Relaxed point defects in Ba4Mg4CaNa7P7SiO32 (P1)

Each is one defect in a periodic cell, named by the atoms that it adds and removes. Nearby atoms may have rearranged, and its site needn't be the most stable one. Unless it was free, the lattice is the bulk crystal's, which may come from another functional.

One interstitial Na atom (Ba4CaMg4Na8O32P7Si), relaxed in r2SCAN with the lattice free:
57
Lattice="5.417 0.092 7.364 10.6798 0.098 0.1158 -5.2551 9.1935 -0.0017" pbc="T T T"
O 5.343 3.176 0.115
Ba 0.054 9.16 0.124
Ba 3.156 5.065 0.154
O -2.479 7.786 0.288
O 2.953 7.755 0.411
O -0.705 2.692 0.925
Si 5.404 3.12 1.747
P -2.496 7.556 1.8
O 1.361 3.823 1.949
P 2.819 7.844 1.938
Na 8.024 1.605 2.14
Na 2.698 1.614 2.211
P 0.048 3.037 2.195
O 8.114 6.14 2.242
O 5.067 1.623 2.307
O 6.866 3.599 2.322
O 1.612 8.714 2.301
O 4.273 4.13 2.384
Na 0.092 6.049 2.41
O -1.197 8.109 2.441
Na 5.627 6.15 2.472
O 2.618 6.429 2.517
O 4.095 8.508 2.527
O 6.955 8.35 2.567
O 11.076 1.83 3.048
O 9.844 3.994 3.231
Mg 2.789 4.713 3.625
Mg 0.153 9.239 3.602
Mg 7.998 4.63 3.706
Mg 5.507 9.211 3.851
Na 5.11 2.86 4.358
O 6.525 5.583 4.661
O 6.844 1.124 4.804
O 2.6 2.82 4.763
O 3.926 0.639 4.942
O 1.172 5.171 4.87
O 0.601 7.648 4.888
Na 8.027 7.804 4.904
O 4.002 5.615 5.034
O 9.456 5.995 5.125
O 12.108 0.739 5.227
Ca 10.748 3.044 5.226
O 5.345 7.693 5.208
Na 2.928 7.877 5.172
O 9.32 1.041 5.26
O 8.174 3.264 5.309
P 5.372 6.169 5.499
P 13.391 1.53 5.593
P 7.982 1.749 5.629
P 10.895 6.359 5.554
Na 6.183 3.589 6.893
O 5.602 5.906 6.998
O 7.689 1.638 7.135
O 13.407 1.673 7.105
O 11.002 6.375 7.09
Ba 0.163 9.211 7.301
Ba 13.418 4.594 7.362
